Relaxed structures: Mg3Hf on amorphous Al2O3

The learned potential PET-MAD made the oxide and the electrode by melting and quenching. DFT then relaxed the atoms toward forces of 0.1 eV/Å.

A periodic stack of oxide and electrode (Al58Hf13Mg40O87), relaxed in r2SCAN:
198
Lattice="10.5 0 0 0 10.5 0 0 0 27.0614" pbc="T T T"
O 10.182 10.195 0.01
O 7.625 8.584 0.109
Al 10.031 3.572 0.422
O 1.976 6.067 0.51
O 7.082 5.852 0.625
Al 0.337 6.524 0.658
O 4.433 1.952 1.158
O 9.219 2.094 1.207
O 1.36 3.353 1.181
O 4.218 4.81 1.186
Al 4.991 0.168 1.446
O 6.793 0.424 1.397
O 6.662 3.428 1.358
O 9.958 5.125 1.389
O 2.523 9.75 1.367
Al 10.038 0.516 1.58
Al 7.535 1.957 1.743
Al 7.369 9.221 1.786
O 0.326 7.831 1.907
O 5.569 8.889 1.9
Al 4.995 3.399 1.96
Al 2.83 5.621 1.951
O 0.94 1.174 2.337
Al 7.16 6.059 2.365
Al 1.879 8.487 2.404
O 9.031 9.801 2.447
O 3.136 7.281 2.624
O 7.91 7.625 2.632
Al 1.404 2.961 2.898
Al 2.441 0.488 2.998
Al 4.766 7.856 3.046
O 4.229 0.306 3.111
Al 9.693 4.865 3.13
O 5.632 6.317 3.22
Al 9.525 8.046 3.205
O 7.963 4.757 3.268
O 2.283 4.706 3.407
O 7.516 2.01 3.476
O 5.359 3.652 3.678
O 10.412 3.413 3.819
O 1.61 9.576 3.815
O 10.069 6.341 3.878
O 2.447 2.039 3.976
Al 7.2 3.554 4.391
Al 5.204 5.175 4.55
O 4.627 8.686 4.583
Al 4.855 10.45 4.744
O 9.719 0.708 4.937
Al 7.928 1.025 4.91
O 9.887 8.44 4.941
O 6.506 0.144 5.193
Al 2.499 5.128 5.212
Al 0.382 9.851 5.159
Al 10.055 2.448 5.325
O 3.959 6.166 5.27
O 8.307 2.721 5.633
O 6.574 4.808 5.556
Al 10.231 6.751 5.599
Al 2.645 2.188 5.74
O 3.576 0.619 5.839
O 3.32 3.778 6.041
Al 4.613 7.662 6.018
O 1.269 6.008 6.079
O 0.957 2.443 6.327
O 6.285 7.453 6.436
O 8.919 6.133 6.562
O 1.169 9.757 6.681
Al 7.121 5.939 6.877
O 3.636 8.479 7.166
Al 2.848 10.094 7.191
Mg 7.169 8.653 7.834
Mg 7.211 3.376 8.234
Mg 4.026 3.768 8.223
Mg 1.716 5.928 8.242
Mg 0.554 2.872 8.37
Mg 0.292 9.119 8.433
Hf 9.266 6.047 8.689
Mg 8.639 0.864 8.968
Mg 4.172 8.454 9.072
Mg 5.799 0.67 9.383
Mg 2.839 0.991 9.532
Hf 6.718 6.04 9.806
Hf 8.557 8.571 10.376
Hf 8.725 3.671 10.684
Hf 2.256 3.602 10.828
Mg 0.161 0.954 10.928
Hf 5.64 3.307 10.95
Mg 3.848 6.116 10.959
Mg 0.629 6.42 11.066
Hf 5.879 8.76 11.403
Mg 2.423 8.997 11.492
Hf 7.543 0.916 11.935
Hf 4.388 0.856 12.177
Mg 8.348 6.332 12.368
Mg 10.317 8.921 13.017
Mg 0.162 3.997 13.06
Mg 1.586 1.236 13.414
Hf 3.764 3.439 13.411
Mg 7.303 3.791 13.514
Mg 5.45 6.209 13.472
Mg 2.291 6.336 13.611
Mg 7.459 8.834 13.946
Mg 4.129 8.982 14.008
Mg 9.263 0.858 14.614
Hf 6.158 1.24 14.559
Mg 9.992 6.616 15.02
Hf 3.579 1.284 15.586
Mg 1.803 4.011 15.703
Mg 1.478 9.285 15.71
Hf 5.07 3.949 15.893
Mg 6.919 6.51 16.073
Mg 8.024 3.121 16.408
Mg 3.773 6.709 16.426
Mg 5.626 9.404 16.418
Mg 8.763 9.012 16.694
Mg 0.82 1.37 17.331
Mg 5.649 1.553 17.816
Mg 9.307 5.6 17.873
Mg 3.295 3.298 18.278
Mg 3.198 10.355 18.545
Mg 6.287 4.588 18.554
Mg 5.314 8.039 18.91
Mg 0.295 8.302 19.072
O 2.69 4.052 19.998
O 4.025 9.104 20.08
Al 8.522 4.59 20.391
Al 1.706 2.589 20.504
O 6.692 4.868 20.501
O 1.188 6.952 20.478
O 6.365 7.632 20.591
O 9.374 8.378 20.629
O 6.913 10.363 20.608
Al 5.064 0.153 20.671
Al 2.32 5.593 20.719
O 8.322 2.812 20.869
Al 7.676 8.77 20.902
O 0.285 3.617 20.974
O 0.569 1.141 21.093
Al 5.776 6.115 21.238
Al 7.281 1.48 21.346
O 3.957 6.286 21.37
Al 10.278 7.196 21.569
Al 9.796 2.192 21.71
O 9.399 5.648 21.708
Al 3.551 8.553 21.724
O 5.595 1.726 21.815
O 2.713 1.946 22.116
O 2.014 9.383 22.055
O 4.7 9.828 22.338
Al 1.602 0.566 22.355
O 8.66 0.855 22.357
O 1.83 5.201 22.453
Al 0.149 4.565 22.564
O 7.692 8.671 22.736
Al 4.267 2.347 22.836
O 6.154 6.113 23.028
O 4.501 4.092 23.183
Al 3.356 5.67 23.188
O 10.251 2.959 23.254
O 3.149 7.628 23.314
O 0.138 7.652 23.36
Al 8.366 10.112 23.532
Al 6.71 7.627 23.733
Al 1.597 8.743 23.724
O 0.975 0.025 23.946
O 7.416 3.359 23.899
Al 6.1 4.51 23.905
Al 5.254 10.288 23.947
O 9.96 5.176 24.219
O 6.908 0.316 24.265
O 4.451 1.347 24.37
O 5.393 8.552 24.506
Al 9.607 6.792 24.638
Al 9.575 3.501 24.819
Al 7.419 1.892 24.892
O 3.398 5.881 24.949
O 9.323 9.536 24.861
O 7.77 7.058 25.027
Al 3.88 7.643 25.124
O 9.153 1.653 25.18
Al 0.035 0.523 25.416
O 2.505 8.822 25.444
O 5.829 4.828 25.642
O 0.481 3.402 25.963
O 3.537 3.332 26.136
Al 4.648 1.865 26.236
O 6.364 2.336 26.193
O 1.716 1.051 26.274
O 10.085 7.304 26.308
O 8.644 3.979 26.359
Al 4.167 5.157 26.386
O 4.876 7.055 26.538
Al 9.196 8.865 26.46
Al 6.663 7.158 26.58
O 4.408 0.075 26.709
Al 1.947 2.796 26.65
Al 2.69 10.111 26.689
Al 6.982 4.143 26.825

A periodic stack of oxide and electrode (Al58Hf13Mg40O87), relaxed in r2SCAN:
198
Lattice="10.5 0 0 0 10.5 0 0 0 27.7453" pbc="T T T"
Al 2.9 5.686 0.234
O 6.217 3.347 0.303
O 9.084 4.411 0.384
O 2.876 3.967 0.535
O 6.565 5.839 0.464
Al 0.347 0.312 0.574
Al 5.764 1.636 0.603
O 4.015 1.224 0.728
O 1.748 9.654 0.93
Al 3.564 9.966 0.892
Al 2.707 2.391 1.048
O 1.06 5.92 0.972
Al 7.444 4.452 1.146
Al 1.177 7.752 1.1
Al 5.762 7.379 1.175
O 9.825 8.154 1.342
O 4.169 6.411 1.513
Al 10.191 5.128 1.63
O 4.968 9.214 1.706
O 10.167 1.032 2.013
O 6.239 1.16 2.244
O 9.011 6.08 2.599
O 6.731 7.576 2.623
O 2.009 7.56 2.718
O 2.346 2.166 2.782
O 0.255 3.947 2.811
O 7.4 3.98 2.811
O 8.125 9.7 2.849
Al 6.325 9.828 2.808
Al 8.671 7.943 2.933
Al 0.555 2.211 2.955
Al 3.366 6.357 3.129
Al 6.593 2.494 3.417
O 2.742 4.803 3.721
Al 9.162 0.355 3.795
Al 8.134 5.304 4.002
O 7.931 1.698 4.189
Al 3.127 3.043 4.241
Al 1.248 8.089 4.183
O 10.333 9.13 4.193
O 5.044 2.849 4.251
Al 6.14 7.36 4.35
O 0.053 1.402 4.393
Al 0.86 4.756 4.407
O 4.291 7.154 4.434
O 5.99 9.273 4.483
O 8.148 7.386 4.636
O 6.47 5.583 4.708
O 9.536 4.745 4.953
O 1.002 6.493 4.993
O 2.378 8.932 5.197
O 1.551 3.315 5.275
O 3.449 1.521 5.578
O 8.835 0.081 5.787
Al 8.054 1.767 6.011
Al 0.564 1.988 5.974
Al 5.037 2.268 6.016
Al 10.293 9.668 5.998
Al 3.646 7.79 6.082
Al 2.839 10.432 6.062
O 7.444 3.502 6.223
Al 6.022 9.786 6.198
O 6.311 1.052 6.34
Al 6.296 4.905 6.4
Al 8.307 7.491 6.417
O 1.117 0.327 6.53
O 4.284 9.484 6.63
Al 9.079 4.37 6.662
O 10.009 8.053 6.75
O 9.613 2.571 6.757
Al 0.742 6.69 6.788
O 4.907 3.789 6.888
O 7.892 5.851 6.989
O 6.984 8.512 6.959
O 2.345 7.249 7.256
O 0.002 5.254 7.472
Mg 5.972 7.232 8.226
Mg 4.362 4.144 8.823
Mg 2.758 7.606 9.165
Mg 0.094 5.015 9.472
Mg 3.135 1.161 10.321
Mg 7.088 4.529 10.41
Mg 5.336 9.461 10.362
Mg 6.051 1.755 10.455
Mg 9.29 2.418 10.812
Mg 7.675 7.407 10.934
Mg 4.85 6.539 10.976
Mg 0.02 7.962 11.155
Mg 2.038 6.059 11.761
Hf 1.592 3.215 12.016
Mg 0.531 0.227 12.056
Hf 4.507 3.816 12.211
Mg 2.998 8.911 12.203
Mg 7.942 10.366 12.16
Hf 9.484 5.042 12.273
Mg 5.76 8.467 13.104
Hf 4.483 0.963 13.165
Hf 7.06 2.599 13.235
Hf 6.678 5.511 13.303
Mg 8.738 7.707 13.706
Hf 9.897 2.501 13.798
Mg 1.125 8.102 14.202
Hf 3.893 6.279 14.311
Mg 1.818 0.627 14.543
Mg 0.914 5.104 14.568
Mg 2.88 3.162 14.659
Mg 6.649 10.434 14.89
Mg 9.506 10.293 15.13
Hf 8.617 4.883 15.505
Hf 5.571 4.057 15.576
Hf 3.948 9.022 15.559
Hf 6.552 7.183 15.764
Mg 7.765 2.075 16.506
Hf 4.202 1.232 16.558
Mg 0.356 2.512 16.601
Mg 9.474 7.68 16.699
Mg 1.836 6.915 16.808
Mg 1.385 9.873 17.097
Mg 3.003 3.961 17.47
Mg 4.526 6.435 17.54
Mg 6.484 9.866 17.642
Mg 7.124 4.486 18.202
Mg 10.288 5.149 18.499
Mg 9.273 10.044 18.642
Mg 7.238 7.272 18.802
Mg 3.876 9.311 18.776
Mg 1.962 1.611 19.044
Mg 5.426 1.996 19.336
O 3.737 8.355 20.587
O 0.778 2.001 20.662
O 6.799 7.438 20.757
Mg 7.047 9.866 20.754
O 9.031 10.002 20.86
Al 6.322 4.526 20.98
O 2.24 4.711 21.12
Al 10.461 0.569 21.212
O 5.819 2.768 21.202
Al 0.773 5.902 21.233
O 0.829 9.499 21.212
Al 5.082 7.412 21.329
O 4.867 5.593 21.535
O 9.719 6.953 21.581
Al 2.343 8.746 21.592
Al 1.249 3.334 21.703
Al 7.976 6.769 21.952
Al 9.779 8.694 22.021
O 1.875 7.138 22.202
Al 3.636 4.412 22.267
O 7.036 0.393 22.559
O 2.634 2.796 22.604
O 7.34 5.229 22.578
O 5.393 8.632 22.637
O 0.269 4.5 22.688
Al 5.886 1.974 22.821
O 8.099 8.279 22.913
O 10.125 0.966 22.954
O 2.636 9.763 23.055
Al 8.45 1.145 23.497
O 4.832 3.414 23.467
O 4.637 0.834 23.628
O 7.456 2.616 23.627
O 10.479 8.951 23.645
Al 6.964 9.388 23.672
O 3.267 5.307 23.828
Al 2.393 6.792 23.848
Al 4.303 9.464 23.782
Al 3.359 2.012 23.973
Al 1.154 10.264 24.047
Al 7.401 4.323 24.127
Al 0.104 4.894 24.379
O 0.835 6.498 24.694
O 3.413 7.986 24.677
O 1.831 1.246 24.754
O 8.129 10.485 24.812
Al 4.307 4.424 24.974
O 8.918 4.739 24.992
O 5.762 9.296 24.974
Al 0.001 8.04 25.159
O 6.137 4.577 25.38
O 3.376 2.976 25.524
O 1.262 9.259 25.672
O 0.605 3.809 25.773
Al 1.753 2.473 26.063
Al 2.766 8.518 26.224
O 8.805 2.258 26.338
O 9.285 7.678 26.272
Al 8.224 0.691 26.433
Al 9.427 3.807 26.469
O 4.116 5.412 26.572
Al 5.827 9.493 26.691
O 4.06 9.461 26.987
O 6.534 0.591 27.124
Al 5.682 4.825 27.075
O 2.349 7.379 27.445
O 9.355 10.233 27.431
O 1.397 1.702 27.663
O 6.879 8.438 27.698
Al 8.762 8.515 27.66

A periodic stack of oxide and electrode (Al58Hf13Mg40O87), relaxed in r2SCAN:
198
Lattice="10.5 0 0 0 10.5 0 0 0 27.6481" pbc="T T T"
O 1.156 4.519 0.023
O 4.067 4.99 0.093
O 4.695 2.054 0.189
O 10.278 7.049 0.318
O 6.064 10.08 0.336
O 6.906 3.651 0.402
Al 5.917 8.362 0.354
Al 5.212 3.728 0.595
O 0.491 1.345 0.795
O 7.63 7.886 0.805
Al 0.672 3.104 1.071
Al 2.576 4.959 1.095
Al 5.852 1.012 1.215
O 4.463 8.069 1.283
O 0.66 9.208 1.331
Al 7.995 3.241 1.673
O 7.517 1.478 1.939
O 2.289 3.349 1.872
O 9.746 3.628 1.993
O 1.755 6.219 2.03
Al 0.421 7.516 2.058
Al 0.935 0.234 2.167
O 4.861 3.809 2.384
Al 7.788 7.514 2.542
O 4.857 1.171 2.708
O 9.341 6.696 2.749
O 6.237 6.689 2.768
O 2.436 0.715 2.925
Al 3.495 2.513 2.889
O 7.64 4.426 2.932
Al 4.659 7.518 2.899
Al 8.25 0.35 3.107
O 10.035 0.327 3.22
Al 5.974 4.96 3.212
O 7.701 9.142 3.329
Al 9.386 4.958 3.436
Al 3.911 10.498 3.623
O 3.838 6.162 3.652
Al 2.032 6.203 3.836
O 1.111 7.814 3.853
O 4.51 8.881 4.064
O 0.53 5.171 4.216
O 3.023 2.967 4.604
O 8.188 0.944 4.775
O 5.844 4.998 4.932
Al 10.094 0.425 5.025
O 8.778 4.537 5.214
O 7.672 7.1 5.226
Al 7.808 8.79 5.156
O 3.982 0.637 5.25
O 0.154 2.08 5.265
Al 0.491 8.429 5.413
O 9.45 9.29 5.461
Al 4.251 5.622 5.638
O 2.458 5.835 5.608
O 1.233 10.073 5.594
Al 1.646 2.852 5.821
Al 7.332 5.503 5.784
Al 4.175 2.379 5.941
Al 4.942 8.843 5.907
Al 0.776 5.58 5.993
O 6.542 9.742 6.004
Al 9.51 3.199 6.105
Al 7.199 1.052 6.267
Al 2.693 0.098 6.416
O 4.792 7.144 6.395
O 5.841 2.156 6.501
O 0.314 7.146 6.61
O 0.568 3.998 6.713
O 4.253 4.087 6.687
O 2.633 1.829 6.964
O 8.455 2.156 7.013
O 3.681 9.347 7.059
O 7.004 4.916 7.396
Al 5.729 3.671 7.683
Mg 3.708 7.683 8.15
Mg 0.424 7.554 8.646
Mg 8.601 2.481 8.932
Mg 7.57 5.381 9.265
Mg 2.902 1.651 9.351
Mg 7.915 8.562 9.625
Mg 10.413 10.469 9.599
Mg 3.146 5.196 10.179
Mg 5.602 3.109 10.424
Mg 7.251 0.705 10.617
Mg 0.492 2.753 10.62
Mg 5.325 7.371 10.778
Mg 0.1 5.632 11.092
Hf 2.331 8.012 11.145
Mg 4.543 10.414 11.48
Hf 8.323 3.558 11.771
Mg 7.832 6.5 12.031
Hf 10.04 8.619 11.955
Hf 1.643 0.363 12.119
Hf 3.161 2.815 12.306
Mg 7.088 9.26 12.66
Hf 9.298 0.929 12.782
Mg 5.404 4.813 12.955
Hf 2.413 5.684 13.18
Hf 6.32 1.817 13.335
Hf 0.289 3.381 13.507
Mg 4.494 8.025 13.555
Hf 10.17 6.347 14.084
Hf 1.599 8.645 14.122
Mg 3.737 0.572 14.408
Mg 7.85 4.248 14.68
Mg 7.128 7.07 14.726
Hf 9.256 9.132 14.91
Hf 2.735 3.446 15.136
Mg 0.856 0.964 15.221
Mg 6.374 10.029 15.455
Mg 8.46 1.673 15.7
Mg 4.733 5.595 15.869
Mg 5.461 2.447 16.241
Mg 1.878 6.364 16.22
Mg 10.431 3.986 16.437
Mg 3.772 8.863 16.385
Mg 9.328 6.865 17.04
Mg 0.896 9.161 17.204
Mg 6.449 7.578 17.43
Mg 2.889 1.234 17.464
Mg 7.517 4.371 17.813
Mg 8.419 9.886 17.921
Mg 2.209 4.263 18.508
Mg 10.167 2.078 18.687
Mg 3.766 7.173 18.653
Mg 5.494 10.137 18.801
Al 7.334 2.212 19.714
Mg 7.212 7.478 20.249
O 9.052 2.145 20.343
O 2.062 4.601 20.616
O 3.509 7.317 20.616
O 5.477 9.584 20.822
O 6.061 2.031 21.119
Al 2.198 6.264 21.098
O 0.638 7.212 21.136
O 1.109 1.949 21.414
O 7.88 5.747 21.38
Al 4.133 8.698 21.519
O 2.658 9.744 21.508
O 8.52 8.135 21.646
Al 6.279 0.373 21.735
Al 9.855 1.471 21.741
Al 9.397 6.62 21.68
Al 1.077 8.897 21.693
O 10.382 10.176 21.692
O 3.534 2.326 21.91
Al 2.063 3.379 21.853
O 7.966 0.45 22.138
Al 2.427 0.903 22.089
Al 5.188 3.055 22.333
O 5.048 4.883 22.28
Al 8.901 9.568 22.478
Al 6.839 5.133 22.642
O 2.543 6.176 22.879
O 7.12 3.451 23.089
O 4.539 8.079 23.152
O 5.427 0.192 23.292
O 9.96 6.112 23.258
O 9.875 2.139 23.438
Al 4.385 6.225 23.412
O 1.076 8.466 23.443
O 1.76 0.594 23.712
O 1.883 3.497 23.667
Al 1.105 6.731 23.763
O 6.343 6.267 23.949
O 4.813 2.835 24.16
Al 8.364 2.764 24.179
O 9.31 9.658 24.186
Al 1.022 2.05 24.533
Al 0.609 9.867 24.547
Al 5.684 1.375 24.615
Al 4.925 9.323 24.556
Al 3.33 3.657 24.766
Al 9.442 5.653 24.922
O 7.445 1.343 25.014
O 3.875 5.39 25.009
O 6.715 9.005 25.094
O 8.909 4.075 25.166
O 0.642 6.064 25.35
Al 6.843 7.221 25.318
Al 8.13 10.181 25.417
O 4.625 0.384 25.586
O 0.26 0.903 25.676
O 3.907 8.301 25.673
O 8.525 6.957 25.802
O 2.6 2.46 25.854
O 0.985 8.989 26.065
Al 4.101 6.429 26.505
Al 3.538 1.196 26.722
O 5.797 7.003 26.733
Al 2.593 8.741 26.765
O 9.07 9.703 26.886
Al 0.938 6.156 27.045
O 2.499 6.958 27.19
Al 0.439 10.422 27.184
Al 8.957 7.964 27.284
O 2.535 10.416 27.373

A periodic stack of oxide and electrode (Al58Hf13Mg40O87), relaxed in r2SCAN:
198
Lattice="10.5 0 0 0 10.5 0 0 0 27.4713" pbc="T T T"
Al 1.31 8.295 0.005
Al 3.474 1.239 0.077
O 4.298 2.789 0.117
O 5.381 7.541 0.347
Al 9.065 5.3 0.381
Al 1.838 5.67 0.524
O 4.812 10.477 0.477
O 8.521 3.591 0.601
Al 4.155 8.836 0.65
Al 5.859 3.222 0.736
Al 9.505 9.718 0.689
Al 6.519 0.042 0.838
O 9.6 0.918 0.933
O 7.877 6.388 0.882
O 6.855 1.762 0.958
O 0.157 5.204 1.122
O 2.148 7.255 1.349
Al 0.98 1.075 1.388
O 0.877 9.663 1.428
Al 6.289 6.396 1.471
Al 8.57 2.152 1.658
O 5.468 4.775 1.669
O 2.754 1.323 2.003
O 9.256 8.585 1.98
O 2.349 4.679 2.141
O 0.272 2.498 2.333
O 3.849 8.967 2.413
O 6.615 9.698 2.449
Al 0.669 4.228 2.552
Al 3.991 4.836 2.756
Al 2.821 7.612 2.929
Al 7.818 8.432 2.949
O 6.678 7.079 3.098
Al 0.113 9.071 3.117
O 8.016 2.048 3.29
O 4.104 6.469 3.429
Al 5.083 9.737 3.445
Al 3.406 1.95 3.539
O 10.463 0.209 3.82
O 4.962 0.973 3.827
O 4.299 3.526 3.886
O 1.377 7.986 3.902
Al 0.15 2.089 4.134
O 10.331 4.116 4.112
O 8.991 8.655 4.287
Al 6.739 1.519 4.361
O 1.949 2.43 4.546
Al 5.614 6.98 4.553
O 5.132 8.666 4.815
O 7.355 0.075 5.147
Al 9.144 10.482 5.138
O 2.069 5.54 5.346
O 9.646 1.686 5.575
O 6.437 2.717 5.625
Al 5.056 3.858 5.571
O 5.61 5.533 5.567
Al 1.341 7.104 5.554
Al 9.923 4.798 5.716
Al 2.131 3.847 5.802
O 10.127 6.577 5.759
O 7.211 7.418 5.922
Al 8.913 7.847 5.887
O 8.262 4.703 6.312
Mg 6.25 9.341 6.39
O 9.529 9.393 6.535
O 3.668 3.485 6.566
O 0.548 3.679 6.652
O 1.655 8.343 6.75
Al 7.52 3.217 7.025
Al 6.868 5.868 6.968
Al 10.322 2.09 7.168
O 0.836 0.736 7.592
Al 0.428 9.43 7.694
O 6.196 4.136 7.79
O 8.842 2.572 8.014
Mg 3.099 8.4 8.132
Mg 4.351 3.177 8.433
Mg 5.385 0.225 8.93
Mg 2.103 0.714 9.158
Mg 5.946 7.848 9.282
Mg 8.776 6.728 9.585
Mg 6.444 4.912 9.685
Mg 9.336 3.496 9.787
Mg 8.583 9.884 9.87
Mg 3.28 6.148 10.222
Hf 0.677 8.491 10.485
Mg 1.962 3.432 10.596
Hf 3.352 9.093 11.111
Mg 7.128 2.255 11.307
Hf 4.096 1.566 11.404
Mg 0.494 5.709 11.604
Mg 6.219 9.999 11.743
Hf 1.386 0.613 12.116
Mg 5.039 4.268 12.206
Hf 7.975 4.995 12.298
Mg 5.79 7.16 12.279
Hf 8.865 7.813 12.392
Mg 9.989 2.927 12.773
Mg 8.957 0.217 13.037
Mg 3.094 6.27 13.148
Hf 1.196 8.436 13.458
Hf 2.466 3.3 13.561
Hf 3.799 10.303 13.808
Hf 5.967 1.823 14.172
Mg 10.259 5.637 14.306
Mg 6.836 9.313 14.411
Mg 0.54 1.084 14.905
Mg 7.362 6.46 14.899
Mg 8.232 3.601 15.165
Mg 4.934 4.626 15.222
Mg 4.525 7.716 15.318
Mg 9.646 8.515 15.503
Hf 3.333 1.989 15.913
Mg 1.979 6.379 16.058
Mg 8.148 0.79 16.23
Hf 2.3 9.544 16.189
Hf 5.136 10.48 16.61
Mg 0.566 3.389 16.865
Mg 9.271 5.867 17.24
Mg 6.013 2.728 17.307
Mg 7.247 8.387 17.254
Mg 3.327 4.275 18.08
Mg 6.485 5.626 18.296
Mg 4.068 7.949 18.286
Mg 0.374 8.846 18.278
Mg 2.914 0.701 18.726
Mg 7.035 0.346 19.118
O 8.436 5.722 19.179
Al 9.525 4.192 19.671
O 2.752 4.474 20.056
O 10.421 8.223 20.088
Al 9.336 6.825 20.234
Al 4.33 5.781 20.294
O 0.027 2.696 20.371
O 0.052 5.478 20.474
O 8.472 0.401 20.597
O 2.513 1.286 20.639
Al 1.805 2.918 20.657
O 8.226 3.558 20.945
Al 9.091 1.976 21.169
O 5.951 5.54 21.16
Al 1.729 5.513 21.294
O 8.092 7.735 21.284
O 3.313 6.502 21.598
Al 0.83 8.451 21.565
O 2.401 9.18 21.737
Al 8.51 9.481 21.681
Al 6.961 4.283 22.014
Al 3.027 0.398 22.103
Al 6.67 6.927 22.069
O 1.711 3.894 22.194
O 0.947 6.846 22.336
O 10.128 9.358 22.506
Al 3.6 7.999 22.658
O 5.456 8.006 22.703
O 6.115 3.079 22.837
O 9.175 1.781 22.939
O 7.356 9.957 22.916
O 3.359 1.889 23.039
O 7.469 5.73 23.158
O 4.021 9.925 23.3
Al 5.761 9.657 23.711
Al 4.983 2.221 23.82
Al 2.463 3.462 23.775
O 9.832 4.756 23.849
Al 0.567 6.041 23.856
Al 7.93 0.902 24.073
Al 9.889 2.989 24.092
Al 10.344 9.178 24.269
O 6.12 0.926 24.389
O 2.036 5.202 24.353
O 9.916 7.346 24.442
O 2.961 7.783 24.361
O 1.06 2.493 24.571
Al 8.536 6.075 24.583
O 4.02 3.426 24.76
O 1.326 10.008 24.77
O 8.898 10.027 24.916
Al 3.357 9.452 25.141
O 8.554 2.394 25.199
O 5.215 8.942 25.324
Al 1.686 1.095 25.498
O 4.725 6.025 25.549
Al 2.869 6.296 25.496
O 7.462 7.391 25.486
O 3.415 0.721 25.718
Al 5.726 7.384 25.968
O 8.751 5.106 26.094
Al 8.431 8.755 26.068
Al 4.471 4.247 26.237
Al 7.943 3.544 26.341
O 1.394 6.761 26.528
O 6.256 3.908 26.594
O 10.102 8.715 26.829
O 3.032 5.004 26.925
O 2.891 8.931 26.904
O 1.612 1.387 27.24
O 7.758 9.656 27.431
